Relaxed structures from a DFT study of Al substituting for Co at the Σ9 (221)[1-10] symmetric tilt grain boundary in fluorite CoSi2

They can include metastable forms and reference structures, such as a clean host or a free molecule. Learned potentials proposed many of the starting structures, and made any amorphous part.

A periodic cell (AlCo83Si168), relaxed in r2SCAN with the first 42 atoms held:
252
Lattice="11.276 0 0 0 11.276 0 0 0 24.9794" pbc="T T T"
Si 0.94 6.16 0.242
Si 4.698 6.16 0.242
Si 8.457 6.16 0.242
Co 2.819 4.987 0.597
Co 6.578 4.987 0.597
Co 10.336 4.987 0.597
Si 0.94 3.656 0.816
Si 4.698 3.656 0.816
Si 8.457 3.656 0.816
Si 2.819 9.243 1.074
Si 6.578 9.243 1.074
Si 10.336 9.243 1.074
Co 0.94 8.095 1.354
Co 4.698 8.095 1.354
Co 8.457 8.095 1.354
Si 2.819 6.859 1.876
Si 6.578 6.859 1.876
Si 10.336 6.859 1.876
Si 0.94 1.265 1.994
Si 4.698 1.265 1.994
Si 8.457 1.265 1.994
Si 0.94 6.903 22.986
Si 4.698 6.903 22.986
Si 8.457 6.903 22.986
Si 2.819 1.221 23.104
Si 6.578 1.221 23.104
Si 10.336 1.221 23.104
Co 0.94 2.457 23.626
Co 4.698 2.457 23.626
Co 8.457 2.457 23.626
Si 2.819 3.605 23.905
Si 6.578 3.605 23.905
Si 10.336 3.605 23.905
Si 0.94 9.294 24.164
Si 4.698 9.294 24.164
Si 8.457 9.294 24.164
Co 2.819 10.625 24.382
Co 6.578 10.625 24.382
Co 10.336 10.625 24.382
Si 0.94 0.522 24.738
Si 4.698 0.522 24.738
Si 8.457 0.522 24.738
Co 2.82 0.002 2.113
Co 6.579 0.005 2.097
Co 10.337 0.004 2.098
Si 2.82 4.385 2.741
Si 6.578 4.385 2.745
Si 10.338 4.385 2.746
Si 0.939 9.982 2.709
Si 4.701 9.982 2.708
Si 8.458 9.983 2.708
Co 0.941 3.137 3.105
Co 4.699 3.137 3.105
Co 8.459 3.138 3.105
Si 2.821 1.873 3.57
Si 6.582 1.872 3.565
Si 10.336 1.872 3.565
Si 0.942 7.499 3.608
Si 4.698 7.499 3.608
Si 8.458 7.498 3.611
Co 2.82 6.267 4.068
Co 6.576 6.267 4.071
Co 10.34 6.267 4.071
Si 2.822 10.655 4.404
Si 6.583 10.662 4.399
Si 10.337 10.662 4.4
Si 0.941 5.006 4.495
Si 4.701 5.006 4.495
Si 8.459 5.008 4.489
Co 0.941 9.409 4.873
Co 4.705 9.41 4.872
Co 8.46 9.415 4.874
Si 0.928 2.522 5.332
Si 4.72 2.522 5.332
Si 8.462 2.533 5.347
Si 2.824 8.156 5.378
Si 6.586 8.155 5.379
Si 10.336 8.155 5.38
Co 2.825 1.259 5.768
Co 6.589 1.261 5.756
Co 10.337 1.261 5.757
Si 0.923 11.266 6.199
Si 4.729 11.267 6.198
Si 8.464 11.272 6.216
Si 6.581 5.646 6.265
Si 10.344 5.646 6.265
Si 2.824 5.66 6.255
Co 0.952 4.377 6.725
Co 4.698 4.376 6.726
Co 8.463 4.394 6.71
Si 2.824 3.159 7
Si 6.601 3.121 7.113
Si 10.328 3.122 7.112
Si 0.942 8.761 7.085
Si 4.71 8.761 7.086
Si 8.464 8.778 7.093
Co 2.827 7.514 7.6
Co 6.59 7.52 7.598
Co 10.339 7.521 7.598
Si 2.829 0.472 7.879
Si 6.623 0.631 7.957
Si 10.309 0.631 7.957
Si 0.941 6.285 8.05
Si 4.713 6.285 8.051
Si 8.465 6.272 8.064
Co 0.935 10.627 8.41
Co 4.723 10.627 8.409
Co 8.467 10.648 8.432
Si 0.882 3.833 8.9
Si 4.776 3.834 8.901
Si 8.467 3.808 8.903
Si 2.83 9.393 8.897
Si 6.6 9.408 8.894
Si 10.334 9.409 8.894
Co 6.616 2.533 9.371
Co 10.319 2.533 9.371
Al 2.829 2.352 9.503
Si 0.727 1.151 9.722
Si 4.931 1.151 9.72
Si 8.467 1.26 9.757
Si 2.829 6.951 9.775
Si 6.592 6.964 9.776
Si 10.343 6.964 9.776
Co 0.934 5.657 10.318
Co 4.723 5.657 10.318
Co 8.466 5.688 10.366
Si 6.619 4.414 10.503
Si 10.314 4.414 10.503
Si 2.828 4.474 10.588
Si 0.961 10.061 10.644
Si 4.701 10.061 10.644
Si 8.469 10.066 10.64
Co 2.831 8.827 11.174
Co 6.578 8.844 11.173
Co 10.36 8.844 11.172
Si 0.95 7.657 11.433
Si 4.712 7.658 11.434
Si 8.469 7.692 11.446
Si 6.612 2.03 11.706
Si 10.324 2.029 11.706
Co 8.468 0.66 11.913
Co 1.003 0.75 11.862
Co 4.656 0.751 11.861
Si 2.83 2.193 11.997
Si 2.831 10.784 12.264
Si 6.535 10.806 12.26
Si 10.401 10.806 12.26
Si 6.6 5.079 12.755
Si 10.343 5.079 12.754
Si 2.833 5.051 12.867
Co 0.953 6.244 13.09
Co 4.713 6.244 13.091
Co 8.471 6.267 13.092
Si 2.831 7.577 13.315
Si 6.588 7.589 13.312
Si 10.351 7.589 13.312
Si 0.95 2.029 13.644
Si 4.714 2.029 13.643
Si 8.47 2.012 13.61
Co 6.595 3.164 13.891
Co 10.345 3.164 13.891
Co 2.832 3.178 14.059
Si 0.93 4.405 14.427
Si 4.732 4.405 14.427
Si 8.469 4.404 14.39
Si 2.832 9.967 14.467
Si 6.599 9.981 14.468
Si 10.341 9.981 14.468
Co 0.952 11.24 14.57
Co 4.711 11.24 14.569
Co 8.469 11.249 14.623
Si 6.593 1.261 15.228
Si 10.345 1.261 15.228
Si 0.95 6.871 15.248
Si 4.714 6.871 15.248
Si 8.47 6.876 15.242
Si 2.831 1.234 15.264
Co 2.831 8.115 15.604
Co 6.59 8.121 15.601
Co 10.348 8.121 15.601
Si 6.593 3.768 16.145
Si 10.344 3.768 16.144
Si 0.949 9.386 16.063
Si 4.711 9.386 16.063
Si 8.468 9.385 16.074
Si 2.83 3.788 16.236
Co 0.938 5.011 16.612
Co 4.721 5.011 16.612
Co 8.468 5.003 16.582
Si 0.946 0.59 16.912
Si 4.712 0.59 16.912
Si 8.467 0.596 16.92
Si 2.829 6.269 17.012
Si 6.597 6.271 17.011
Si 10.337 6.271 17.011
Co 2.828 1.826 17.42
Co 6.584 1.844 17.389
Co 10.348 1.844 17.389
Si 2.827 8.736 17.848
Si 6.588 8.738 17.848
Si 10.343 8.738 17.848
Si 0.945 3.104 17.904
Si 4.709 3.103 17.904
Si 8.465 3.108 17.891
Co 0.946 9.999 18.253
Co 4.706 9.999 18.253
Co 8.464 10.002 18.262
Si 2.825 11.237 18.735
Si 6.583 11.252 18.723
Si 10.342 11.252 18.723
Si 0.943 5.646 18.793
Si 4.708 5.646 18.793
Si 8.464 5.638 18.774
Co 2.825 6.892 19.232
Co 6.587 6.894 19.23
Co 10.338 6.894 19.23
Si 2.824 2.509 19.62
Si 6.584 2.506 19.603
Si 10.34 2.506 19.603
Si 0.943 8.156 19.633
Si 4.705 8.156 19.633
Si 8.461 8.158 19.635
Co 0.943 3.768 20.109
Co 4.704 3.768 20.109
Co 8.461 3.766 20.102
Si 0.942 10.633 20.48
Si 4.702 10.633 20.48
Si 8.46 10.635 20.483
Si 2.822 5.019 20.58
Si 6.583 5.019 20.578
Si 10.338 5.019 20.578
Co 2.821 0.616 20.916
Co 6.579 0.621 20.911
Co 10.339 0.621 20.911
Si 0.941 1.851 21.372
Si 4.7 1.851 21.371
Si 8.458 1.853 21.369
Si 2.821 7.51 21.413
Si 6.581 7.51 21.413
Si 10.338 7.51 21.413
Co 0.94 8.773 21.874
Co 4.7 8.773 21.874
Co 8.458 8.774 21.876
Si 2.819 10.014 22.239
Si 6.578 10.017 22.237
Si 10.337 10.017 22.238
Si 0.94 4.345 22.271
Si 4.701 4.346 22.271
Si 8.459 4.343 22.268
Co 2.82 5.641 22.877
Co 6.579 5.642 22.878
Co 10.337 5.642 22.879

A periodic cell (AlCo83Si168), relaxed in r2SCAN with the first 42 atoms held:
252
Lattice="11.276 0 0 0 11.276 0 0 0 24.9794" pbc="T T T"
Si 0.94 6.16 0.242
Si 4.698 6.16 0.242
Si 8.457 6.16 0.242
Co 2.819 4.987 0.597
Co 6.578 4.987 0.597
Co 10.336 4.987 0.597
Si 0.94 3.656 0.816
Si 4.698 3.656 0.816
Si 8.457 3.656 0.816
Si 2.819 9.243 1.074
Si 6.578 9.243 1.074
Si 10.336 9.243 1.074
Co 0.94 8.095 1.354
Co 4.698 8.095 1.354
Co 8.457 8.095 1.354
Si 2.819 6.859 1.876
Si 6.578 6.859 1.876
Si 10.336 6.859 1.876
Si 0.94 1.265 1.994
Si 4.698 1.265 1.994
Si 8.457 1.265 1.994
Si 0.94 6.903 22.986
Si 4.698 6.903 22.986
Si 8.457 6.903 22.986
Si 2.819 1.221 23.104
Si 6.578 1.221 23.104
Si 10.336 1.221 23.104
Co 0.94 2.457 23.626
Co 4.698 2.457 23.626
Co 8.457 2.457 23.626
Si 2.819 3.605 23.905
Si 6.578 3.605 23.905
Si 10.336 3.605 23.905
Si 0.94 9.294 24.164
Si 4.698 9.294 24.164
Si 8.457 9.294 24.164
Co 2.819 10.625 24.382
Co 6.578 10.625 24.382
Co 10.336 10.625 24.382
Si 0.94 0.522 24.738
Si 4.698 0.522 24.738
Si 8.457 0.522 24.738
Co 2.819 0.008 2.1
Co 6.577 0.011 2.094
Co 10.336 0.01 2.092
Si 0.938 9.992 2.713
Si 4.695 9.992 2.71
Si 8.454 9.993 2.7
Si 2.814 4.402 2.757
Si 6.569 4.399 2.756
Si 10.331 4.4 2.756
Co 0.938 3.149 3.101
Co 4.691 3.147 3.106
Co 8.452 3.147 3.103
Si 2.814 1.885 3.575
Si 6.571 1.89 3.565
Si 10.335 1.89 3.564
Si 0.931 7.525 3.621
Si 4.69 7.521 3.619
Si 8.446 7.516 3.614
Co 2.81 6.292 4.079
Co 6.566 6.285 4.082
Co 10.326 6.289 4.078
Si 2.811 10.693 4.413
Si 6.566 10.692 4.403
Si 10.328 10.693 4.404
Si 0.93 5.023 4.498
Si 4.686 5.021 4.505
Si 8.447 5.022 4.5
Co 0.929 9.45 4.887
Co 4.691 9.443 4.88
Co 8.446 9.44 4.86
Si 0.933 2.566 5.351
Si 4.679 2.561 5.358
Si 8.443 2.557 5.352
Si 2.809 8.186 5.385
Si 6.568 8.181 5.382
Si 10.325 8.185 5.38
Co 2.807 1.292 5.773
Co 6.557 1.3 5.758
Co 10.333 1.301 5.754
Si 0.929 0.038 6.24
Si 4.685 0.035 6.228
Si 8.446 0.05 6.169
Si 2.8 5.687 6.285
Si 6.557 5.678 6.287
Si 10.316 5.685 6.282
Co 0.919 4.421 6.722
Co 4.671 4.411 6.733
Co 8.438 4.405 6.723
Si 6.551 3.152 7.148
Si 10.32 3.154 7.144
Si 0.929 8.829 7.097
Si 4.68 8.815 7.09
Si 8.441 8.819 7.067
Si 2.792 3.151 7.152
Co 2.799 7.58 7.615
Co 6.564 7.578 7.614
Co 10.318 7.582 7.61
Si 2.815 0.684 7.987
Si 6.545 0.7 7.982
Si 10.32 0.7 7.965
Si 0.923 6.321 8.046
Si 4.681 6.316 8.048
Si 8.441 6.306 8.039
Co 8.437 10.726 8.344
Co 4.698 10.684 8.441
Co 0.924 10.707 8.465
Si 4.65 3.819 8.931
Si 8.416 3.795 8.912
Si 0.9 3.851 8.912
Si 2.817 9.465 8.893
Si 6.571 9.458 8.893
Si 10.308 9.469 8.866
Co 2.743 2.545 9.439
Co 6.515 2.537 9.427
Co 10.316 2.536 9.43
Si 0.89 1.309 9.728
Si 4.643 1.294 9.768
Si 8.405 1.309 9.75
Si 2.802 7.046 9.803
Si 6.569 7.013 9.791
Si 10.317 7.033 9.786
Co 8.438 5.697 10.271
Co 0.909 5.765 10.312
Co 4.676 5.76 10.304
Si 8.451 10.141 10.412
Si 2.79 4.511 10.465
Si 6.542 4.478 10.471
Si 10.315 4.49 10.458
Si 0.918 10.028 10.574
Si 4.74 10.033 10.595
Co 6.691 8.909 11.309
Co 2.831 8.962 11.255
Co 10.262 8.956 11.284
Si 8.481 7.586 11.439
Si 0.925 7.723 11.473
Si 4.721 7.716 11.478
Si 6.481 1.967 11.681
Si 2.731 2.111 11.685
Si 10.191 2.122 11.687
Co 4.358 0.571 11.889
Co 8.389 0.601 11.928
Si 2.255 10.979 12.332
Al 10.855 11.099 12.327
Si 6.251 10.87 12.358
Si 2.858 5.025 12.742
Si 10.403 5.011 12.742
Si 8.538 9.79 12.722
Si 6.615 4.997 12.751
Co 0.988 6.234 13.069
Co 4.734 6.209 13.066
Co 8.508 6.168 13.09
Si 2.868 7.55 13.307
Si 0.946 1.911 13.391
Si 6.622 7.475 13.36
Si 10.371 7.498 13.358
Si 4.694 1.956 13.554
Si 8.488 1.959 13.622
Co 2.804 3.097 13.863
Co 6.584 3.065 13.868
Co 10.384 3.089 13.869
Si 2.937 9.898 14.338
Si 4.711 4.337 14.362
Si 8.483 4.321 14.382
Si 0.963 4.354 14.378
Co 1.004 11.162 14.416
Si 6.625 9.895 14.517
Si 10.435 9.879 14.473
Co 4.806 11.173 14.534
Co 8.533 11.113 14.579
Si 2.859 1.18 15.172
Si 6.63 1.196 15.218
Si 10.405 1.189 15.187
Si 0.993 6.818 15.235
Si 4.736 6.817 15.227
Si 8.507 6.805 15.244
Co 2.869 8.087 15.591
Co 6.625 8.054 15.628
Co 10.389 8.063 15.635
Si 2.841 3.709 16.099
Si 6.605 3.713 16.111
Si 10.381 3.717 16.109
Si 1.018 9.342 16.053
Si 4.737 9.332 16.081
Si 8.512 9.305 16.139
Co 4.721 4.944 16.556
Co 8.492 4.938 16.569
Co 0.977 4.958 16.573
Si 0.983 0.542 16.867
Si 4.742 0.544 16.882
Si 8.5 0.539 16.918
Si 2.853 6.221 16.992
Si 6.606 6.195 17.01
Si 10.369 6.204 17.014
Co 2.853 1.784 17.344
Co 6.617 1.795 17.375
Co 10.382 1.786 17.352
Si 2.853 8.704 17.839
Si 0.976 3.066 17.875
Si 4.727 3.06 17.87
Si 8.495 3.057 17.88
Si 6.607 8.697 17.86
Si 10.377 8.699 17.862
Co 0.974 9.979 18.237
Co 4.726 9.974 18.255
Co 8.489 9.968 18.283
Si 4.718 5.602 18.75
Si 2.849 11.224 18.723
Si 6.604 11.221 18.728
Si 10.368 11.221 18.726
Si 0.967 5.606 18.758
Si 8.482 5.604 18.757
Co 2.843 6.863 19.214
Co 6.598 6.851 19.225
Co 10.361 6.855 19.23
Si 2.839 2.472 19.569
Si 6.598 2.477 19.586
Si 10.361 2.474 19.575
Si 0.964 8.13 19.625
Si 4.72 8.126 19.631
Si 8.478 8.117 19.641
Co 0.96 3.735 20.087
Co 4.713 3.735 20.083
Co 8.48 3.735 20.089
Si 0.957 10.618 20.468
Si 4.712 10.619 20.475
Si 8.472 10.62 20.489
Si 2.835 4.993 20.563
Si 6.593 4.985 20.568
Si 10.355 4.988 20.572
Co 2.831 0.608 20.908
Co 6.588 0.607 20.914
Co 10.353 0.607 20.91
Si 0.952 1.838 21.371
Si 4.707 1.838 21.369
Si 8.47 1.836 21.37
Si 2.828 7.494 21.399
Si 6.585 7.492 21.404
Si 10.345 7.494 21.407
Co 0.949 8.765 21.865
Co 4.706 8.764 21.868
Co 8.464 8.763 21.874
Si 2.827 10.007 22.237
Si 6.584 10.005 22.239
Si 10.345 10.006 22.237
Si 0.947 4.334 22.254
Si 4.704 4.333 22.252
Si 8.464 4.334 22.255
Co 2.823 5.633 22.864
Co 6.58 5.631 22.869
Co 10.339 5.633 22.871

A slab (AlCo83Si168), relaxed in r2SCAN with the first 42 atoms held:
252
Lattice="11.276 0 0 0 11.276 0 0 0 37.57" pbc="T T F"
Si 0.838 6.887 16.794
Si 4.597 6.887 16.794
Si 8.356 6.887 16.794
Si 2.748 1.218 16.913
Si 6.507 1.218 16.913
Si 10.266 1.218 16.913
Co 0.875 2.453 17.428
Co 4.633 2.453 17.428
Co 8.392 2.453 17.428
Si 2.754 3.601 17.701
Si 6.513 3.601 17.701
Si 10.271 3.601 17.701
Si 0.875 9.292 17.97
Si 4.634 9.292 17.97
Si 8.392 9.292 17.97
Co 2.731 10.625 18.199
Co 6.49 10.625 18.199
Co 10.249 10.625 18.199
Si 0.838 0.519 18.541
Si 4.596 0.519 18.541
Si 8.355 0.519 18.541
Si 1.045 6.157 19.025
Si 4.804 6.157 19.025
Si 8.562 6.157 19.025
Co 2.91 4.987 19.367
Co 6.669 4.987 19.367
Co 10.427 4.987 19.367
Si 1.008 3.654 19.596
Si 4.766 3.654 19.596
Si 8.525 3.654 19.596
Si 2.888 9.239 19.865
Si 6.646 9.239 19.865
Si 10.405 9.239 19.865
Co 1.008 8.091 20.138
Co 4.767 8.091 20.138
Co 8.525 8.091 20.138
Si 2.893 6.856 20.653
Si 6.652 6.856 20.653
Si 10.41 6.856 20.653
Si 1.044 1.249 20.772
Si 4.803 1.249 20.772
Si 8.562 1.249 20.772
Si 2.747 5.027 6.49
Si 6.506 5.027 6.49
Si 10.265 5.027 6.49
Co 0.867 6.331 6.803
Co 4.626 6.331 6.802
Co 8.385 6.331 6.803
Si 2.747 7.518 7.315
Si 6.506 7.518 7.315
Si 10.264 7.518 7.315
Si 0.867 1.935 7.373
Si 4.626 1.935 7.373
Si 8.384 1.935 7.373
Co 2.746 3.153 7.701
Co 6.504 3.153 7.701
Co 10.263 3.153 7.701
Si 0.866 4.429 8.098
Si 4.625 4.429 8.098
Si 8.384 4.429 8.098
Si 2.746 10.049 8.155
Si 6.504 10.049 8.155
Si 10.263 10.049 8.155
Co 0.866 11.252 8.526
Co 4.625 11.252 8.526
Co 8.383 11.252 8.526
Si 2.745 1.254 8.993
Si 6.504 1.254 8.992
Si 10.263 1.254 8.993
Si 0.868 6.912 9.006
Si 4.627 6.912 9.006
Si 8.386 6.912 9.006
Co 2.748 8.151 9.486
Co 6.506 8.151 9.487
Co 10.265 8.151 9.486
Si 2.745 3.781 9.893
Si 6.504 3.781 9.893
Si 10.263 3.781 9.893
Si 0.867 9.402 9.897
Si 4.625 9.402 9.897
Si 8.384 9.402 9.897
Co 0.865 5.035 10.329
Co 4.624 5.035 10.329
Co 8.383 5.035 10.329
Si 0.863 0.623 10.74
Si 4.622 0.623 10.74
Si 8.381 0.623 10.74
Si 2.743 6.268 10.802
Si 6.502 6.268 10.802
Si 10.261 6.268 10.802
Co 2.742 1.884 11.198
Co 6.5 1.884 11.198
Co 10.259 1.884 11.197
Si 0.861 3.14 11.652
Si 4.62 3.141 11.652
Si 8.378 3.14 11.652
Si 2.74 8.773 11.697
Si 6.499 8.773 11.697
Si 10.258 8.773 11.697
Co 0.862 10.031 12.105
Co 4.62 10.031 12.104
Co 8.379 10.031 12.105
Si 2.741 0.004 12.517
Si 6.499 0.004 12.517
Si 10.258 0.004 12.517
Si 0.86 5.644 12.553
Si 4.619 5.644 12.553
Si 8.377 5.644 12.553
Co 2.738 6.889 13.025
Co 6.497 6.889 13.025
Co 10.256 6.889 13.025
Si 2.738 2.521 13.41
Si 6.497 2.521 13.41
Si 10.255 2.522 13.41
Si 0.857 8.158 13.438
Si 4.616 8.158 13.438
Si 8.374 8.158 13.438
Co 0.857 3.774 13.886
Co 4.615 3.774 13.886
Co 8.374 3.774 13.886
Si 0.859 10.639 14.316
Si 4.617 10.639 14.316
Si 8.376 10.639 14.316
Si 2.734 5.019 14.365
Si 6.493 5.019 14.365
Si 10.251 5.019 14.364
Co 2.738 0.629 14.717
Co 6.497 0.629 14.717
Co 10.255 0.629 14.717
Si 0.858 1.863 15.166
Si 4.617 1.863 15.166
Si 8.375 1.863 15.166
Si 2.726 7.504 15.214
Si 6.485 7.504 15.214
Si 10.244 7.504 15.214
Co 0.851 8.763 15.686
Co 4.61 8.763 15.686
Co 8.369 8.763 15.686
Si 2.732 10.017 16.049
Si 6.491 10.016 16.049
Si 10.25 10.017 16.049
Si 0.854 4.34 16.06
Si 4.613 4.34 16.06
Si 8.371 4.34 16.06
Co 2.722 5.629 16.668
Co 6.481 5.63 16.668
Co 10.239 5.629 16.668
Co 2.921 11.266 20.894
Co 6.68 11.266 20.898
Co 10.439 11.266 20.895
Si 2.91 4.379 21.52
Si 6.668 4.379 21.518
Si 10.426 4.379 21.52
Si 1.031 9.977 21.51
Si 4.789 9.978 21.507
Si 8.549 9.977 21.507
Co 1.033 3.128 21.878
Co 4.791 3.125 21.88
Co 8.55 3.126 21.88
Si 2.917 1.865 22.348
Si 6.676 1.865 22.349
Si 10.436 1.865 22.348
Si 1.026 7.502 22.401
Si 4.786 7.498 22.399
Si 8.543 7.498 22.399
Co 2.907 6.268 22.85
Co 6.665 6.263 22.849
Co 10.424 6.267 22.851
Si 2.913 10.655 23.201
Si 6.671 10.651 23.198
Si 10.43 10.655 23.201
Si 1.029 5.001 23.254
Si 4.786 4.999 23.252
Si 8.547 4.999 23.253
Co 1.034 9.411 23.689
Co 4.793 9.407 23.681
Co 8.551 9.407 23.682
Si 1.036 2.518 24.126
Si 4.793 2.516 24.128
Si 8.557 2.516 24.128
Si 2.913 8.155 24.165
Si 6.672 8.153 24.158
Si 10.431 8.155 24.166
Co 2.915 1.25 24.532
Co 6.675 1.243 24.533
Co 10.435 1.249 24.532
Si 1.037 0.001 25.031
Si 4.791 0.001 25.014
Si 8.558 0.001 25.014
Si 2.912 5.643 25.053
Si 6.675 5.638 25.051
Si 10.436 5.644 25.053
Co 1.037 4.388 25.462
Co 4.791 4.389 25.463
Co 8.561 4.39 25.465
Si 6.676 3.133 25.849
Si 2.916 3.123 25.885
Si 10.437 3.123 25.885
Si 1.038 8.785 25.925
Si 4.795 8.77 25.912
Si 8.557 8.77 25.913
Co 2.916 7.52 26.38
Co 6.677 7.515 26.374
Co 10.437 7.52 26.38
Si 2.917 0.627 26.747
Si 10.439 0.627 26.747
Si 6.678 0.618 26.757
Si 1.038 6.256 26.828
Si 4.795 6.256 26.828
Si 8.559 6.256 26.831
Co 4.791 10.658 27.237
Co 8.567 10.658 27.238
Co 1.041 10.673 27.261
Si 1.04 3.765 27.671
Si 4.785 3.76 27.676
Si 8.572 3.761 27.676
Si 2.914 9.403 27.694
Si 6.68 9.409 27.673
Si 10.446 9.403 27.694
Co 6.68 2.515 28.035
Co 2.904 2.484 28.091
Co 10.455 2.484 28.089
Si 4.818 1.269 28.54
Si 8.543 1.269 28.539
Si 1.042 1.265 28.577
Si 2.918 6.903 28.593
Si 6.679 6.881 28.579
Si 10.441 6.901 28.593
Co 1.042 5.603 29.035
Co 4.792 5.62 29.041
Co 8.566 5.619 29.044
Si 2.921 4.394 29.445
Si 6.68 4.383 29.425
Si 10.441 4.393 29.446
Si 1.042 10.102 29.48
Si 4.812 10.069 29.451
Si 8.548 10.068 29.452
Co 2.894 8.819 29.916
Co 6.68 8.78 29.867
Co 10.467 8.819 29.915
Si 6.681 1.935 30.241
Si 1.044 7.54 30.181
Si 4.787 7.583 30.197
Si 8.576 7.583 30.199
Si 3.068 2.031 30.303
Si 10.294 2.029 30.301
Co 4.836 0.698 30.739
Co 8.526 0.698 30.739
Si 6.682 10.681 31.048
Si 3.066 10.625 31.192
Si 10.298 10.626 31.19
Al 1.044 0.879 31.298
